Relaxed point defects in ZnAlAsS (R3m)

Each is one defect in a periodic cell, named by the atoms that it adds and removes. Nearby atoms may have rearranged, and its site needn't be the most stable one. Unless it was free, the lattice is the bulk crystal's, which may come from another functional.

One interstitial As atom (Al12As13S12Zn12, charge -1), loosely relaxed in r2SCAN+rVV10:
49
Lattice="-7.8394 2.263 -6.3362 -1.9598 -7.9206 -6.3362 -9.7992 1.1315 6.3362" pbc="T T T"
Al -9.828 -3.428 -9.505
As -7.788 -4.546 -8.885
As -11.802 -4.561 -8.743
Zn -7.277 -4.328 -6.598
Zn -15.743 -4.46 -6.375
Zn -12.032 -4.574 -6.345
Zn -9.756 -1.251 -6.325
Zn -7.975 2.172 -6.197
S -5.691 -5.721 -5.583
S -15.654 -2.213 -5.595
S -7.579 -1.977 -5.645
S -13.957 -5.699 -5.494
S -11.815 -2.297 -5.548
S -9.878 1.023 -5.453
As -10.45 -6.086 -5.376
S -9.062 -4.353 -5.331
Al -7.908 -2.417 -3.409
Al -5.892 -5.684 -3.291
Al -15.647 -2.254 -3.316
Al -3.937 -2.307 -3.253
Al -13.715 1.147 -3.268
Al -13.759 -5.696 -3.205
Al -11.77 -2.29 -3.245
Al -9.813 1.071 -3.163
Al -5.903 1.07 -3.246
Al -9.938 -5.701 -3.088
As -5.911 -3.427 -2.482
As -7.842 -0.139 -2.494
As -15.657 0.006 -2.468
As -7.867 -6.777 -2.446
As -13.727 -3.413 -2.438
As -1.985 -3.428 -2.389
As -3.951 -0.052 -2.418
As -11.796 -0.027 -2.391
As -9.854 -3.402 -2.307
Zn -5.844 -3.397 -0.068
Zn -7.79 -0.167 -0.104
Zn -15.468 0.176 -0.073
Zn -13.593 -3.416 -0.032
Zn -3.884 -0.064 -0.024
Zn -11.759 -0.02 0.013
Zn -9.862 -3.398 0.074
S -13.684 -1.164 0.787
S -5.832 -1.174 0.773
S -15.689 2.346 0.797
S -11.757 -4.594 0.867
S -9.856 -1.181 0.858
Al -9.828 -1.133 3.155
As -9.917 1.074 4.112

One interstitial As atom (Al12As13S12Zn12, charge -3), loosely relaxed in r2SCAN+rVV10:
49
Lattice="-7.8394 2.263 -6.3362 -1.9598 -7.9206 -6.3362 -9.7992 1.1315 6.3362" pbc="T T T"
Al -9.807 -3.404 -9.515
As -11.751 -4.562 -8.715
As -7.889 -4.588 -8.631
Zn -10.146 -1.013 -6.492
Zn -15.672 -4.521 -6.295
Zn -11.637 -4.384 -6.293
Zn -7.78 -4.504 -6.208
Zn -4.066 -4.25 -6.166
Zn -13.986 -1.28 -6.137
S -9.733 1.142 -5.586
S -6.005 -6.096 -5.476
S -9.837 -5.785 -5.515
S -13.613 -5.465 -5.482
S -8.846 -2.482 -5.461
S -15.875 -2.342 -5.352
S -12.003 -2.209 -5.414
As -5.973 -2.99 -5.212
Al -4.162 -2.397 -3.579
Al -7.744 -2.463 -3.438
Al -9.7 1.108 -3.301
Al -13.769 -5.669 -3.186
Al -9.824 -5.69 -3.223
Al -5.91 -5.694 -3.223
Al -13.706 1.111 -3.24
Al -5.873 1.093 -3.213
Al -15.724 -2.31 -3.061
Al -11.752 -2.301 -3.143
As -2.112 -3.35 -2.547
As -7.798 -0.152 -2.501
As -3.948 -0.157 -2.499
As -11.667 0.037 -2.484
As -7.868 -6.83 -2.362
As -15.682 0.013 -2.419
As -13.736 -3.419 -2.271
As -9.776 -3.44 -2.341
As -5.936 -3.514 -2.13
Zn -3.96 -0.233 -0.079
Zn -7.737 -0.062 -0.075
Zn -15.201 0.092 -0.059
Zn -11.252 0.316 -0.117
Zn -11.732 -6.744 -0.01
Zn -9.921 -3.447 0.046
S -13.048 -0.745 0.614
S -5.892 -1.256 0.818
S -9.626 -1.171 0.815
S -15.658 2.294 0.815
S -11.868 -4.519 0.856
Al -9.842 -1.156 3.107
As -9.825 1.112 3.926

One interstitial As atom (Al12As13S12Zn12, charge +2, atomic moments summing to 0.6 μB), loosely relaxed in r2SCAN+rVV10:
49
Lattice="-7.8394 2.263 -6.3362 -1.9598 -7.9206 -6.3362 -9.7992 1.1315 6.3362" pbc="T T T"
Al -9.856 -3.389 -9.701
As -11.796 -4.559 -8.787
As -7.846 -4.574 -8.81
As -9.428 -4.096 -6.911
Zn -12.157 -4.516 -6.359
Zn -15.74 -4.432 -6.385
Zn -7.051 -4.079 -6.274
Zn -9.808 -1.103 -6.347
S -10.175 -5.857 -5.581
S -11.803 -2.272 -5.56
S -9.817 1.133 -5.554
S -13.917 -5.705 -5.535
S -5.694 -5.683 -5.523
S -15.696 -2.227 -5.503
S -7.638 -1.972 -5.494
Al -9.823 -5.651 -3.264
Al -11.773 -2.263 -3.263
Al -9.833 1.084 -3.26
Al -13.71 1.153 -3.251
Al -13.754 -5.669 -3.245
Al -5.902 -5.609 -3.224
Al -3.911 -2.283 -3.236
Al -15.606 -2.169 -3.211
Al -7.809 -2.244 -3.215
Al -5.888 1.021 -3.239
As -7.853 -6.759 -2.462
As -9.79 -3.387 -2.496
As -13.718 -3.407 -2.438
As -5.87 -3.376 -2.394
As -1.947 -3.438 -2.426
As -11.781 -0.012 -2.43
As -7.871 0.005 -2.416
As -3.917 -0.027 -2.404
As -15.666 0.064 -2.397
Zn -9.773 -3.412 -0.078
Zn -13.582 -3.354 -0.046
Zn -5.901 -3.363 0.01
Zn -7.892 -0.171 -0.045
Zn -11.743 -0.029 -0.031
Zn -3.946 -0.042 -0.02
Zn -15.474 0.201 -0.008
S -11.716 -4.563 0.713
S -9.841 -1.201 0.787
S -13.681 -1.136 0.797
S -5.894 -1.115 0.794
S -15.683 2.383 0.817
Al -9.807 -1.151 3.077
As -9.821 1.114 3.863
Zn -9.829 1.093 6.269

One interstitial As atom (Al12As13S12Zn12, charge -2, atomic moments summing to 0.6 μB), relaxed in r2SCAN+rVV10:
49
Lattice="-7.8394 2.263 -6.3362 -1.9598 -7.9206 -6.3362 -9.7992 1.1315 6.3362" pbc="T T T"
Al -9.823 -3.402 -9.523
As -11.743 -4.588 -8.706
As -7.885 -4.568 -8.66
Zn -10.049 -1.078 -6.466
Zn -7.796 -4.625 -6.252
Zn -15.649 -4.477 -6.312
Zn -11.663 -4.477 -6.289
Zn -4.17 -4.307 -6.207
Zn -13.887 -1.288 -6.166
S -9.739 1.106 -5.576
S -5.953 -6.004 -5.47
S -9.828 -5.81 -5.501
S -13.646 -5.519 -5.493
S -8.711 -2.573 -5.398
S -15.825 -2.304 -5.38
S -11.912 -2.276 -5.426
As -6.048 -2.767 -5.298
Al -4.168 -2.35 -3.52
Al -7.789 -2.427 -3.293
Al -13.699 1.107 -3.273
Al -9.721 1.09 -3.288
Al -13.764 -5.673 -3.195
Al -9.823 -5.694 -3.207
Al -5.897 -5.739 -3.188
Al -5.875 1.109 -3.223
Al -15.715 -2.293 -3.086
Al -11.755 -2.317 -3.134
As -2.106 -3.355 -2.524
As -7.802 -0.118 -2.475
As -3.95 -0.119 -2.483
As -15.677 0.034 -2.466
As -11.69 0.014 -2.48
As -7.869 -6.844 -2.376
As -9.799 -3.455 -2.298
As -13.747 -3.422 -2.297
As -5.914 -3.536 -2.18
Zn -3.924 -0.189 -0.068
Zn -7.751 -0.082 -0.053
Zn -15.207 0.262 -0.135
Zn -11.322 0.253 -0.112
Zn -11.758 -6.725 -0.001
Zn -9.93 -3.448 0.081
S -13.138 -0.835 0.64
S -9.662 -1.166 0.812
S -5.858 -1.243 0.784
S -15.649 2.375 0.811
S -11.898 -4.506 0.856
Al -9.853 -1.143 3.106
As -9.829 1.117 3.936

One interstitial Zn atom (Al12As12S12Zn13, charge +2), relaxed in r2SCAN+rVV10:
49
Lattice="-7.8394 2.263 -6.3362 -1.9598 -7.9206 -6.3362 -9.7992 1.1315 6.3362" pbc="T T T"
Al -9.726 -3.418 -9.634
As -11.744 -4.539 -8.767
As -7.815 -4.515 -8.739
Zn -11.764 -2.243 -7.895
Zn -11.757 -4.626 -6.275
Zn -15.684 -4.492 -6.331
Zn -7.846 -4.507 -6.339
Zn -9.672 -1.036 -6.295
S -5.884 -5.629 -5.552
S -9.786 -5.653 -5.53
S -13.738 -5.635 -5.529
S -15.703 -2.24 -5.528
S -11.755 -2.236 -5.512
S -7.805 -2.244 -5.527
S -9.789 1.188 -5.53
Al -5.941 -5.674 -3.286
Al -3.92 -2.159 -3.301
Al -9.797 1.054 -3.25
Al -13.717 -5.635 -3.231
Al -9.803 -5.648 -3.23
Al -15.672 -2.243 -3.23
Al -7.925 -2.192 -3.248
Al -13.731 1.152 -3.23
Al -5.867 1.158 -3.249
Al -11.764 -2.247 -3.146
As -7.852 -6.777 -2.397
As -13.725 -3.381 -2.415
As -9.796 -3.39 -2.401
As -1.939 -3.362 -2.436
As -5.901 -3.345 -2.434
As -15.675 0.01 -2.406
As -11.769 0.031 -2.404
As -7.814 0.034 -2.39
As -3.916 0.043 -2.401
Zn -11.723 -6.756 -0.008
Zn -13.719 -3.374 -0.015
Zn -9.8 -3.355 0.006
Zn -11.755 0.039 0.005
Zn -7.851 0.012 0.019
Zn -3.93 0.035 0
Zn -15.651 0.054 -0.004
Zn -5.991 -3.308 0.057
S -11.758 -4.5 0.772
S -13.712 -1.114 0.769
S -9.813 -1.103 0.807
S -5.883 -1.092 0.806
S -15.671 2.29 0.8
Al -9.721 -1.064 3.084
As -9.805 1.161 3.928

One interstitial Al atom (Al13As12S12Zn12, charge +3), loosely relaxed in r2SCAN+rVV10:
49
Lattice="-7.8394 2.263 -6.3362 -1.9598 -7.9206 -6.3362 -9.7992 1.1315 6.3362" pbc="T T T"
Al -9.792 -3.505 -9.591
As -11.771 -4.508 -8.753
As -7.811 -4.511 -8.718
Zn -15.64 -4.485 -6.347
Zn -11.761 -4.525 -6.342
Zn -7.862 -4.54 -6.31
Zn -3.933 -4.518 -6.345
Zn -19.414 -4.417 -6.267
Zn -9.801 -1.322 -6.253
Zn -5.883 -1.137 -6.341
S -13.714 -5.665 -5.57
S -9.789 1.142 -5.598
S -9.821 -5.667 -5.543
S -5.89 -5.629 -5.528
S -15.672 -2.256 -5.539
S -11.79 -2.28 -5.543
S -7.82 -2.285 -5.529
Al -9.707 -5.606 -3.273
Al -13.718 -5.544 -3.319
Al -15.667 -2.257 -3.258
Al -4.011 -2.319 -3.32
Al -5.972 1.192 -3.256
Al -5.906 -5.663 -3.231
Al -11.756 -2.263 -3.245
Al -7.856 -2.289 -3.232
Al -13.716 1.131 -3.245
Al -9.798 1.131 -3.126
As -7.848 -6.809 -2.408
As -13.714 -3.36 -2.404
As -9.82 -3.395 -2.406
As -5.902 -3.411 -2.404
As -1.952 -3.395 -2.418
As -15.646 -0.015 -2.402
As -11.766 -0.006 -2.44
As -7.828 -0.025 -2.42
As -3.918 0.006 -2.419
Al -1.959 -1.13 -1.553
Zn -9.749 -3.38 -0.007
Zn -5.889 -3.393 -0.006
Zn -11.76 0.002 -0.035
Zn -7.849 0.009 -0.009
Zn -4.094 0.097 0.08
S -11.744 -4.472 0.808
S -13.717 -1.128 0.763
S -9.807 -1.12 0.766
S -5.918 -1.143 0.793
S -15.623 2.254 0.807
Al -9.699 -1.189 3.017
As -9.801 1.129 3.92

One interstitial Al atom (Al13As12S12Zn12, charge +2, atomic moments summing to 0.4 μB), relaxed in r2SCAN+rVV10:
49
Lattice="-7.8394 2.263 -6.3362 -1.9598 -7.9206 -6.3362 -9.7992 1.1315 6.3362" pbc="T T T"
Al -9.802 -3.501 -9.608
As -11.768 -4.519 -8.745
As -7.807 -4.508 -8.748
Zn -15.64 -4.49 -6.353
Zn -11.754 -4.523 -6.34
Zn -7.842 -4.531 -6.345
Zn -3.933 -4.52 -6.347
Zn -19.443 -4.431 -6.312
Zn -9.802 -1.294 -6.264
Zn -5.891 -1.128 -6.347
S -13.713 -5.662 -5.558
S -9.791 -5.652 -5.579
S -5.885 -5.637 -5.531
S -15.673 -2.253 -5.545
S -11.786 -2.276 -5.529
S -7.82 -2.281 -5.53
S -9.802 1.129 -5.508
Al -13.717 -5.577 -3.295
Al -9.678 -5.59 -3.305
Al -15.665 -2.256 -3.261
Al -4.01 -2.317 -3.297
Al -5.974 1.181 -3.272
Al -5.886 -5.668 -3.233
Al -11.759 -2.264 -3.23
Al -7.851 -2.269 -3.232
Al -13.719 1.131 -3.23
Al -9.828 1.112 -3.113
As -7.824 -6.801 -2.415
As -13.718 -3.374 -2.409
As -9.804 -3.378 -2.414
As -5.909 -3.414 -2.406
As -1.969 -3.436 -2.427
As -15.658 -0.012 -2.408
As -11.791 -0.019 -2.394
As -7.837 -0.017 -2.41
As -3.961 0.011 -2.431
Al -1.944 -1.122 -1.532
Zn -9.757 -3.373 -0.016
Zn -5.884 -3.39 -0.006
Zn -11.773 -0.006 0.002
Zn -7.842 0.011 -0.007
Zn -4.063 0.072 0.068
S -11.747 -4.483 0.784
S -13.739 -1.135 0.78
S -9.804 -1.12 0.78
S -5.91 -1.144 0.808
S -15.637 2.264 0.784
Al -9.727 -1.174 3.043
As -9.736 1.165 3.88

S in place of one Zn atom (Al12As12S13Zn11, charge +2), relaxed in r2SCAN+rVV10:
48
Lattice="-7.8394 2.263 -6.3362 -1.9598 -7.9206 -6.3362 -9.7992 1.1315 6.3362" pbc="T T T"
Al -9.798 -3.428 -9.579
As -11.767 -4.538 -8.771
As -7.837 -4.522 -8.762
Zn -11.746 -4.523 -6.357
Zn -7.851 -4.523 -6.355
Zn -15.563 -4.495 -6.332
Zn -3.998 -4.506 -6.347
Zn -9.848 -1.196 -6.324
Zn -5.896 -1.202 -6.342
S -13.656 -5.687 -5.484
S -9.811 -5.664 -5.525
S -5.912 -5.67 -5.55
S -15.676 -2.259 -5.537
S -11.8 -2.302 -5.544
S -7.866 -2.273 -5.548
S -10.03 1.004 -5.521
Al -5.865 -5.651 -3.26
Al -9.635 -5.563 -3.261
Al -3.96 -2.286 -3.26
Al -11.772 -2.248 -3.258
Al -7.827 -2.25 -3.256
Al -13.709 1.113 -3.26
Al -9.83 1.113 -3.252
Al -13.822 -5.581 -3.215
Al -15.687 -2.269 -3.249
Al -5.908 1.15 -3.237
As -7.81 -6.824 -2.395
As -13.718 -3.364 -2.401
As -9.811 -3.351 -2.401
As -5.904 -3.409 -2.407
As -2.004 -3.404 -2.418
As -15.65 -0.016 -2.397
As -11.774 -0.008 -2.391
As -7.853 0.003 -2.435
As -3.949 -0.033 -2.419
S -11.609 -6.702 -0.169
Zn -5.882 -3.393 -0.003
Zn -9.715 -3.308 -0.004
Zn -11.785 -0.014 0.015
Zn -7.839 0.014 -0.022
Zn -4.004 -0.005 0.01
S -11.734 -4.337 0.779
S -13.737 -1.147 0.799
S -5.937 -1.145 0.791
S -15.497 2.188 0.787
S -9.799 -1.065 0.852
Al -9.781 -1.26 3.121
As -9.751 1.157 3.985

S in place of one Al atom (Al11As12S13Zn12, charge +3), loosely relaxed in r2SCAN+rVV10:
48
Lattice="-7.8394 2.263 -6.3362 -1.9598 -7.9206 -6.3362 -9.7992 1.1315 6.3362" pbc="T T T"
Zn -9.754 -5.623 -12.6
Al -9.812 -3.361 -9.549
As -7.907 -4.569 -8.704
As -11.771 -4.527 -8.72
Zn -15.746 -4.507 -6.272
Zn -11.833 -4.461 -6.318
Zn -7.735 -4.478 -6.311
Zn -9.768 -1.096 -6.347
S -13.75 -5.65 -5.59
S -11.756 -2.225 -5.58
S -5.853 -5.674 -5.543
S -15.689 -2.273 -5.53
S -7.834 -2.244 -5.547
S -9.753 1.155 -5.549
S -9.806 -5.667 -5.368
Al -13.757 -5.585 -3.314
Al -5.852 -5.609 -3.275
Al -7.784 -2.274 -3.278
Al -3.904 -2.261 -3.267
Al -11.877 -2.234 -3.317
Al -13.748 1.009 -3.311
Al -9.754 1.15 -3.26
S -9.793 -5.657 -3.199
Al -15.748 -2.306 -3.219
Al -5.851 1.099 -3.215
As -7.81 -6.852 -2.411
As -13.752 -3.383 -2.417
As -5.863 -3.388 -2.419
As -9.84 -3.348 -2.407
As -1.936 -3.339 -2.411
As -15.681 -0.041 -2.411
As -11.706 0.023 -2.412
As -7.838 -0.021 -2.387
As -3.857 -0.017 -2.409
Zn -13.712 -3.384 -0.009
Zn -5.898 -3.398 -0.023
Zn -7.821 -0.098 0.014
Zn -15.66 -0.004 -0.002
Zn -11.783 -0.014 -0.002
Zn -3.874 -0.001 -0.007
Zn -9.808 -3.462 0.072
S -9.81 -1.164 0.746
S -11.778 -4.518 0.812
S -13.718 -1.138 0.779
S -5.848 -1.146 0.764
S -15.685 2.243 0.808
Al -9.748 -1.206 3.023
As -9.803 1.126 3.895

S in place of one Al atom (Al11As12S13Zn12, charge +1), relaxed in r2SCAN+rVV10:
48
Lattice="-7.8394 2.263 -6.3362 -1.9598 -7.9206 -6.3362 -9.7992 1.1315 6.3362" pbc="T T T"
Zn -9.789 -5.658 -12.485
Al -9.835 -3.368 -9.563
As -7.86 -4.542 -8.853
As -11.843 -4.498 -8.818
Zn -7.896 -4.563 -6.464
Zn -11.7 -4.536 -6.423
Zn -3.943 -4.519 -6.341
Zn -5.884 -1.164 -6.332
Zn -9.786 -1.133 -6.34
Zn -15.657 -4.541 -6.199
S -9.799 -5.653 -5.853
S -5.924 -5.644 -5.595
S -15.654 -2.252 -5.554
S -11.749 -2.272 -5.567
S -7.848 -2.315 -5.593
S -13.669 -5.659 -5.531
S -9.81 1.122 -5.526
Al -13.686 -5.614 -3.252
Al -5.931 -5.604 -3.322
Al -15.7 -2.28 -3.268
Al -11.81 -2.272 -3.287
Al -7.818 -2.342 -3.321
Al -3.9 -2.256 -3.253
Al -13.753 1.085 -3.288
Al -9.779 1.139 -3.237
Al -5.871 1.081 -3.227
S -9.812 -5.672 -2.881
As -7.854 -0.094 -2.48
As -13.735 -3.379 -2.414
As -5.859 -3.386 -2.428
As -1.928 -3.346 -2.413
As -15.67 -0.031 -2.407
As -11.739 0.009 -2.405
As -3.859 -0.004 -2.413
As -7.833 -6.811 -2.287
As -9.815 -3.388 -2.284
Zn -7.821 0.064 -0.085
Zn -5.852 -3.378 -0.019
Zn -11.754 -0.004 0.017
Zn -3.91 0.005 -0.004
Zn -9.798 -3.369 0.144
S -11.782 -4.499 0.81
S -13.713 -1.136 0.79
S -9.77 -1.089 0.809
S -5.883 -1.12 0.768
S -15.66 2.221 0.811
Al -9.739 -1.132 3.088
As -9.787 1.136 4.101

S in place of one Al atom (Al11As12S13Zn12, charge +2, atomic moments summing to 0.7 μB), relaxed in r2SCAN+rVV10:
48
Lattice="-7.8394 2.263 -6.3362 -1.9598 -7.9206 -6.3362 -9.7992 1.1315 6.3362" pbc="T T T"
Zn -9.77 -5.64 -12.539
Al -9.828 -3.362 -9.559
As -7.888 -4.557 -8.786
As -11.813 -4.513 -8.778
Zn -11.759 -4.506 -6.376
Zn -7.837 -4.525 -6.388
Zn -3.935 -4.515 -6.338
Zn -9.778 -1.113 -6.346
Zn -5.871 -1.15 -6.33
Zn -15.688 -4.533 -6.222
S -9.804 -5.659 -5.767
S -13.698 -5.66 -5.553
S -5.9 -5.656 -5.567
S -11.75 -2.255 -5.573
S -7.843 -2.282 -5.566
S -15.673 -2.265 -5.534
S -9.783 1.138 -5.54
Al -13.709 -5.599 -3.274
Al -5.903 -5.604 -3.296
Al -11.837 -2.26 -3.299
Al -7.801 -2.319 -3.295
Al -3.899 -2.256 -3.257
Al -13.751 1.056 -3.295
Al -9.773 1.141 -3.253
Al -15.721 -2.29 -3.237
Al -5.861 1.084 -3.222
S -9.8 -5.664 -2.992
As -13.742 -3.38 -2.41
As -5.857 -3.386 -2.417
As -1.928 -3.342 -2.414
As -7.849 -0.062 -2.444
As -15.673 -0.034 -2.404
As -11.727 0.013 -2.41
As -3.854 -0.006 -2.412
As -7.837 -6.819 -2.335
As -9.823 -3.386 -2.336
Zn -5.878 -3.39 -0.013
Zn -11.768 -0.012 0.006
Zn -7.82 -0.005 -0.042
Zn -3.893 0.003 -0.007
Zn -9.804 -3.409 0.114
S -11.783 -4.505 0.812
S -13.716 -1.136 0.789
S -9.784 -1.12 0.781
S -5.868 -1.129 0.768
S -15.671 2.232 0.812
Al -9.739 -1.161 3.061
As -9.776 1.138 4.012

Zn in place of one S atom (Al12As12S11Zn13, charge -2), loosely relaxed in r2SCAN+rVV10:
48
Lattice="-7.8394 2.263 -6.3362 -1.9598 -7.9206 -6.3362 -9.7992 1.1315 6.3362" pbc="T T T"
Al -9.798 -3.447 -9.544
As -7.724 -4.46 -8.838
As -11.726 -4.545 -8.549
Zn -15.779 -4.489 -6.516
Zn -9.661 -5.573 -6.27
Zn -7.673 -4.435 -6.338
Zn -9.776 -1.13 -6.332
Zn -11.764 -4.569 -5.819
S -15.643 -2.239 -5.66
S -13.924 -5.667 -5.571
S -11.781 -2.166 -5.56
S -5.723 -5.654 -5.53
S -7.76 -2.135 -5.53
S -9.779 1.141 -5.491
Al -10.07 -5.817 -3.89
Al -15.616 -2.23 -3.372
Al -13.781 -5.677 -3.28
Al -11.702 -2.252 -3.273
Al -3.922 -2.267 -3.261
Al -13.679 1.173 -3.272
Al -5.853 -5.705 -3.213
Al -7.864 -2.221 -3.214
Al -9.762 1.15 -3.159
Al -5.923 1.157 -3.206
As -7.98 -6.7 -2.614
As -9.792 -3.563 -2.614
As -13.683 -3.389 -2.487
As -5.878 -3.397 -2.481
As -15.653 0.023 -2.487
As -1.983 -3.427 -2.411
As -11.747 0.005 -2.412
As -3.959 -0.007 -2.413
As -7.836 0.032 -2.214
Zn -9.82 -3.493 -0.179
Zn -13.647 -3.399 -0.064
Zn -5.836 -3.362 -0.088
Zn -15.654 0.065 -0.064
Zn -11.764 0.001 -0.013
Zn -3.901 0.019 0.002
Zn -7.879 0.024 0.512
S -11.746 -4.576 0.792
S -9.911 -1.297 0.763
S -5.804 -1.193 0.778
S -13.726 -1.134 0.765
S -15.712 2.295 0.795
Al -9.844 -1.178 3.056
As -9.853 1.098 3.852
Zn -9.822 1.114 6.274

Zn in place of one S atom (Al12As12S11Zn13, charge -4), loosely relaxed in r2SCAN+rVV10:
48
Lattice="-7.8394 2.263 -6.3362 -1.9598 -7.9206 -6.3362 -9.7992 1.1315 6.3362" pbc="T T T"
Al -9.81 -3.477 -9.502
As -7.768 -4.488 -8.677
As -11.83 -4.521 -8.631
Zn -9.718 -5.607 -6.903
Zn -15.696 -4.531 -6.457
Zn -9.804 -1.104 -6.341
Zn -11.627 -4.621 -5.834
Zn -7.931 -4.58 -5.734
S -5.734 -5.683 -5.59
S -15.628 -2.228 -5.627
S -11.771 -2.179 -5.555
S -7.794 -2.127 -5.586
S -13.848 -5.693 -5.515
S -9.785 1.141 -5.49
Al -9.782 -5.648 -4.244
Al -5.919 -5.734 -3.286
Al -15.675 -2.265 -3.339
Al -11.687 -2.289 -3.256
Al -7.922 -2.256 -3.283
Al -3.946 -2.281 -3.265
Al -13.703 1.204 -3.254
Al -13.696 -5.722 -3.22
Al -9.779 1.14 -3.154
Al -5.952 1.16 -3.172
As -8.009 -6.694 -2.53
As -9.799 -3.589 -2.534
As -13.696 -3.399 -2.484
As -5.911 -3.414 -2.506
As -15.665 0.013 -2.481
As -1.985 -3.414 -2.419
As -11.776 -0.012 -2.424
As -3.947 -0.016 -2.421
As -7.864 -0.062 -2.292
Zn -13.636 -3.428 -0.064
Zn -9.817 -3.398 -0.126
Zn -5.838 -3.368 -0.093
Zn -15.668 0.077 -0.06
Zn -11.752 0.005 -0.016
Zn -3.899 -0.017 -0.005
Zn -7.859 0.168 0.513
S -11.728 -4.559 0.837
S -9.897 -1.222 0.823
S -5.814 -1.184 0.782
S -13.732 -1.145 0.76
S -15.697 2.3 0.83
Al -9.838 -1.086 3.118
As -9.667 1.204 3.828
Zn -9.811 1.133 6.233

Zn in place of one S atom (Al12As12S11Zn13, charge +1, atomic moments summing to 0.5 μB), loosely relaxed in r2SCAN+rVV10:
48
Lattice="-7.8394 2.263 -6.3362 -1.9598 -7.9206 -6.3362 -9.7992 1.1315 6.3362" pbc="T T T"
Al -9.837 -3.378 -9.572
As -7.899 -4.565 -8.73
As -11.759 -4.543 -8.719
Zn -15.742 -4.511 -6.418
Zn -7.406 -4.29 -6.413
Zn -9.809 -1.096 -6.36
Zn -11.907 -4.341 -6.283
Zn -9.811 -5.674 -6.125
S -13.775 -5.624 -5.582
S -5.793 -5.676 -5.526
S -15.723 -2.29 -5.544
S -11.795 -2.155 -5.539
S -7.815 -2.196 -5.533
S -9.763 1.155 -5.548
Al -9.841 -5.666 -3.412
Al -13.752 -5.655 -3.284
Al -13.721 1.097 -3.253
Al -5.896 -5.668 -3.217
Al -15.701 -2.275 -3.232
Al -7.851 -2.284 -3.227
Al -3.929 -2.27 -3.249
Al -11.79 -2.239 -3.248
Al -9.808 1.123 -3.242
Al -5.885 1.088 -3.243
As -7.892 -6.794 -2.516
As -9.831 -3.425 -2.505
As -13.734 -3.403 -2.44
As -5.887 -3.404 -2.43
As -1.966 -3.39 -2.426
As -15.694 -0.009 -2.434
As -11.756 0.009 -2.409
As -7.85 -0.006 -2.401
As -3.922 -0.009 -2.426
Zn -11.744 -6.775 -0.088
Zn -9.815 -3.452 -0.073
Zn -13.643 -3.375 -0.034
Zn -5.93 -3.425 -0.027
Zn -7.754 -0.229 0.028
Zn -15.627 0.048 -0.026
Zn -11.734 0.021 -0.013
Zn -3.896 -0.027 -0.026
S -11.752 -4.552 0.791
S -9.801 -1.189 0.751
S -5.807 -1.218 0.793
S -13.7 -1.125 0.787
S -15.701 2.278 0.785
Al -9.81 -1.161 3.049
As -9.811 1.124 3.808

Zn in place of one S atom (Al12As12S11Zn13, charge -1, atomic moments summing to 0.5 μB), loosely relaxed in r2SCAN+rVV10:
48
Lattice="-7.8394 2.263 -6.3362 -1.9598 -7.9206 -6.3362 -9.7992 1.1315 6.3362" pbc="T T T"
Al -9.85 -3.43 -9.551
As -7.818 -4.525 -8.844
As -11.764 -4.547 -8.577
Zn -15.745 -4.513 -6.49
Zn -7.648 -4.525 -6.429
Zn -9.769 -1.113 -6.365
Zn -11.727 -4.445 -6.022
Zn -9.696 -5.665 -5.92
S -13.838 -5.636 -5.587
S -15.676 -2.271 -5.619
S -7.794 -2.249 -5.6
S -5.742 -5.678 -5.544
S -11.778 -2.139 -5.549
S -9.782 1.135 -5.504
Al -10.059 -5.619 -3.475
Al -13.778 -5.66 -3.295
Al -15.67 -2.258 -3.32
Al -7.861 -2.277 -3.298
Al -3.929 -2.272 -3.261
Al -11.762 -2.221 -3.264
Al -5.924 1.103 -3.258
Al -13.722 1.163 -3.281
Al -5.879 -5.705 -3.233
Al -9.786 1.142 -3.181
As -7.993 -6.706 -2.598
As -13.714 -3.391 -2.468
As -9.824 -3.424 -2.478
As -5.894 -3.414 -2.48
As -15.674 0.004 -2.472
As -1.966 -3.409 -2.442
As -11.774 0.032 -2.411
As -7.846 -0.043 -2.377
As -3.952 -0.005 -2.431
Zn -9.806 -3.394 -0.053
Zn -5.879 -3.418 -0.078
Zn -15.651 0.011 -0.051
Zn -13.657 -3.382 -0.048
Zn -11.723 0.028 -0.012
Zn -3.886 -0.01 -0.019
Zn -0.012 0 -0.011
Zn -7.654 -0.05 0.095
S -11.748 -4.539 0.799
S -9.795 -1.164 0.758
S -5.768 -1.24 0.775
S -13.707 -1.126 0.773
S -15.692 2.26 0.762
Al -9.813 -1.148 3.044
As -9.884 1.104 3.91

Zn in place of one S atom (Al12As12S11Zn13, charge -3, atomic moments summing to 0.5 μB), loosely relaxed in r2SCAN+rVV10:
48
Lattice="-7.8394 2.263 -6.3362 -1.9598 -7.9206 -6.3362 -9.7992 1.1315 6.3362" pbc="T T T"
Al -9.797 -3.462 -9.53
As -11.77 -4.533 -8.61
As -7.808 -4.51 -8.642
Zn -9.713 -5.603 -6.644
Zn -15.74 -4.505 -6.487
Zn -9.801 -1.116 -6.349
Zn -11.709 -4.594 -5.865
Zn -7.841 -4.532 -5.756
S -13.878 -5.674 -5.553
S -5.706 -5.681 -5.552
S -15.664 -2.254 -5.601
S -11.783 -2.176 -5.557
S -7.78 -2.108 -5.548
S -9.774 1.149 -5.521
Al -9.818 -5.67 -4.153
Al -13.722 -5.703 -3.257
Al -15.704 -2.279 -3.292
Al -11.704 -2.27 -3.265
Al -3.944 -2.278 -3.258
Al -13.696 1.181 -3.266
Al -5.866 -5.731 -3.245
Al -7.893 -2.216 -3.242
Al -9.768 1.148 -3.185
Al -5.936 1.164 -3.194
As -7.975 -6.701 -2.574
As -9.789 -3.557 -2.575
As -13.703 -3.395 -2.484
As -5.909 -3.415 -2.485
As -15.666 0.01 -2.479
As -1.98 -3.414 -2.427
As -11.758 0 -2.43
As -3.946 -0.009 -2.427
As -7.85 -0.008 -2.272
Zn -9.809 -3.452 -0.152
Zn -13.632 -3.408 -0.066
Zn -5.86 -3.387 -0.073
Zn -15.655 0.075 -0.059
Zn -11.752 0.007 -0.024
Zn -3.912 -0.008 -0.013
Zn -7.881 0.084 0.474
S -11.724 -4.571 0.808
S -9.897 -1.257 0.783
S -5.821 -1.199 0.776
S -13.726 -1.138 0.765
S -15.702 2.307 0.809
Al -9.836 -1.118 3.08
As -9.706 1.181 3.773
Zn -9.802 1.129 6.2
